Relaxed surfaces of PdTiSn (P-4m2)

Miller indices refer to the conventional cell with roughly a = 13.0 Å, c = 6.1 Å. A slab's termination, or an adsorbate's site, needn't be the most stable one. Unless it was free, the lattice is the bulk crystal's, which may come from another functional.

A (111) slab (36 Pd, 36 Sn and 36 Ti atoms), relaxed in PBEsol with the first 39 atoms held:
108
Lattice="14.3519 0 0 2.6456 14.1059 0 0 0 24.9205" pbc="T T F"
Pd 1.885 1.564 10.775
Pd 12.309 6.297 10.775
Pd 10.383 8.617 10.775
Pd 8.458 10.937 10.775
Ti 13.624 1.38 11.203
Sn 11.669 3.752 11.198
Ti 5.832 10.776 11.198
Sn 3.867 13.13 11.201
Ti 9.681 6.045 11.278
Sn 7.765 8.365 11.362
Pd 9.057 3.502 11.614
Pd 5.118 8.262 11.601
Pd 15.6 12.946 11.62
Ti 2.552 8.073 12.042
Sn 14.928 10.412 12.049
Ti 12.985 12.759 12.049
Sn 8.382 1.001 12.086
Ti 6.455 3.373 12.065
Sn 4.51 5.719 12.069
Pd 5.772 0.829 12.487
Pd 1.891 5.53 12.464
Pd 12.309 10.215 12.457
Ti 3.173 0.648 12.907
Sn 1.222 3.004 12.91
Ti 13.616 5.364 12.901
Sn 7.781 12.39 12.896
Sn 11.541 7.657 13.011
Ti 9.681 10.024 12.986
Pd 12.955 2.827 13.331
Pd 5.167 12.211 13.331
Sn 8.468 5.107 13.652
Ti 6.485 7.371 13.677
Sn 12.298 0.285 13.753
Ti 10.34 2.645 13.762
Sn 4.51 9.674 13.767
Ti 2.547 12.04 13.756
Pd 9.692 0.094 14.199
Pd 5.812 4.824 14.206
Pd 1.891 9.519 14.176
Pd 4.662 7.472 7.48
Pd 8.551 2.993 7.551
Sn 3.95 4.882 7.58
Sn 14.53 9.515 7.634
Sn 7.785 0.52 7.837
Ti 5.954 2.88 7.997
Ti 2.188 7.439 8.084
Pd 5.187 0.35 8.33
Sn 0.665 2.351 8.442
Pd 1.306 5.019 8.353
Sn 11.036 7.051 8.436
Sn 7.235 11.79 8.443
Ti 9.042 9.564 8.679
Ti 2.62 0.169 8.756
Ti 13.071 4.837 8.792
Pd 12.372 2.375 9.123
Pd 8.358 7.17 9.119
Pd 4.63 11.806 9.125
Sn 14.484 13.915 9.287
Sn 4.021 9.256 9.363
Ti 9.759 2.045 9.542
Sn 7.853 4.597 9.486
Ti 5.799 6.773 9.538
Ti 16.361 11.523 9.479
Ti 13.735 11.327 9.564
Pd 11.818 13.69 9.931
Pd 5.199 4.273 9.965
Pd 15.722 9.014 9.964
Sn 11.064 11.155 10.126
Ti 12.998 8.805 10.206
Ti 2.545 4.112 10.321
Ti 9.138 13.484 10.295
Sn 4.489 1.77 10.394
Sn 14.921 6.504 10.392
Sn 15.556 6.991 14.553
Ti 13.601 9.33 14.649
Sn 11.638 11.668 14.558
Ti 9.811 14.039 14.617
Sn 5.111 2.323 14.652
Ti 3.176 4.616 14.652
Pd 2.489 1.995 15.019
Pd 12.986 6.786 15.023
Pd 9.025 11.495 15.028
Sn 8.382 8.851 15.204
Ti 10.387 6.609 15.313
Ti 14.277 1.831 15.393
Ti 7.1 13.796 15.375
Ti 6.455 11.276 15.525
Sn 12.327 4.185 15.575
Sn 4.427 13.524 15.648
Pd 9.647 4.103 15.803
Pd 5.761 8.686 15.838
Pd 16.16 13.394 15.821
Pd 7.715 6.275 16.058
Ti 7.197 3.707 16.16
Ti 3.118 8.558 16.199
Ti 13.617 13.168 16.169
Sn 9.272 1.468 16.534
Sn 5.064 6.174 16.504
Sn 15.643 10.806 16.53
Pd 6.554 1.153 16.606
Pd 12.881 10.664 16.634
Pd 2.409 6.081 16.656
Sn 1.45 3.6 16.927
Ti 10.323 10.28 16.884
Ti 14.115 5.83 17.012
Pd 9.668 7.826 17.344
Sn 12.35 8.087 17.373
Sn 8.646 12.639 17.412

A (100) slab (36 Pd, 36 Sn and 36 Ti atoms), relaxed in PBEsol:
108
Lattice="6.1619 0 0 0 25.9235 0 0 0 27.6618" pbc="T T F"
Sn 1.754 6.427 7.196
Sn 1.424 2.02 7.384
Sn 1.584 10.879 7.368
Pd 0.017 4.294 7.501
Pd 0.074 8.591 7.495
Pd 2.99 25.853 7.462
Ti 4.738 6.431 7.565
Ti 4.741 1.961 7.732
Ti 4.882 10.897 7.695
Sn 4.726 17.315 9.232
Sn 4.667 13.06 9.346
Sn 4.722 21.671 9.275
Ti 1.542 8.61 9.521
Ti 1.523 12.835 9.489
Pd 3.013 15.155 9.472
Pd 3.064 19.491 9.521
Pd 2.987 23.805 9.484
Sn 4.723 25.858 9.538
Ti 1.502 0.105 9.594
Ti 1.52 4.327 9.55
Sn 4.614 4.299 9.605
Pd 3.101 6.461 9.572
Sn 4.623 8.616 9.564
Pd 3.134 10.791 9.577
Ti 1.555 17.315 9.565
Ti 1.564 21.678 9.585
Pd 3.069 2.177 9.655
Ti 4.556 15.142 11.506
Ti 4.572 19.468 11.535
Pd 6.121 12.937 11.608
Sn 1.46 15.098 11.568
Pd 6.142 17.297 11.57
Sn 1.487 19.47 11.612
Pd 6.146 21.637 11.615
Ti 4.577 23.762 11.626
Sn 1.539 6.472 11.727
Pd 6.15 8.626 11.722
Sn 1.52 10.781 11.68
Ti 4.617 10.793 11.7
Sn 1.512 23.808 11.658
Pd 6.13 0.016 11.785
Sn 1.504 2.182 11.785
Ti 4.59 2.168 11.792
Pd 6.134 4.332 11.767
Ti 4.612 6.478 11.76
Pd 3.032 15.139 13.707
Ti 1.514 17.293 13.736
Sn 4.592 17.29 13.724
Pd 3.048 10.798 13.846
Ti 1.502 12.963 13.766
Sn 4.563 12.974 13.754
Pd 3.05 19.45 13.752
Ti 1.523 21.61 13.784
Sn 4.601 21.604 13.775
Pd 3.048 23.76 13.816
Ti 1.502 0.001 13.896
Sn 4.563 0.012 13.908
Ti 1.514 4.332 13.926
Sn 4.592 4.328 13.938
Pd 3.05 6.489 13.91
Ti 1.523 8.648 13.878
Sn 4.601 8.643 13.886
Pd 3.032 2.177 13.955
Pd 6.13 12.977 15.877
Sn 1.504 15.144 15.876
Ti 4.59 15.13 15.87
Pd 6.134 17.294 15.895
Sn 1.539 19.434 15.935
Ti 4.612 19.44 15.902
Pd 6.15 21.588 15.94
Pd 6.146 8.675 16.047
Sn 1.512 10.846 16.004
Ti 4.577 10.8 16.035
Sn 1.52 23.743 15.982
Ti 4.617 23.755 15.961
Sn 1.46 2.137 16.094
Pd 6.142 4.335 16.092
Sn 1.487 6.509 16.05
Ti 4.572 6.506 16.127
Pd 6.121 25.899 16.054
Ti 4.556 2.18 16.156
Pd 3.069 15.139 18.007
Ti 1.555 4.353 18.096
Pd 3.064 6.529 18.14
Ti 1.564 8.716 18.077
Sn 4.723 12.897 18.123
Ti 1.502 13.066 18.068
Ti 1.52 17.289 18.112
Sn 4.614 17.26 18.057
Pd 3.101 19.422 18.089
Ti 1.542 21.571 18.141
Sn 4.623 21.578 18.098
Pd 3.134 23.753 18.085
Pd 3.013 2.193 18.189
Pd 2.987 10.844 18.178
Ti 1.523 25.797 18.173
Sn 4.667 0.099 18.315
Sn 4.726 4.353 18.43
Sn 4.722 8.709 18.387
Ti 4.741 14.923 19.93
Ti 4.882 23.859 19.967
Ti 4.738 19.393 20.097
Pd 2.99 12.892 20.2
Pd 0.017 17.256 20.16
Pd 0.074 21.553 20.166
Sn 1.424 14.982 20.278
Sn 1.584 23.841 20.293
Sn 1.754 19.389 20.466
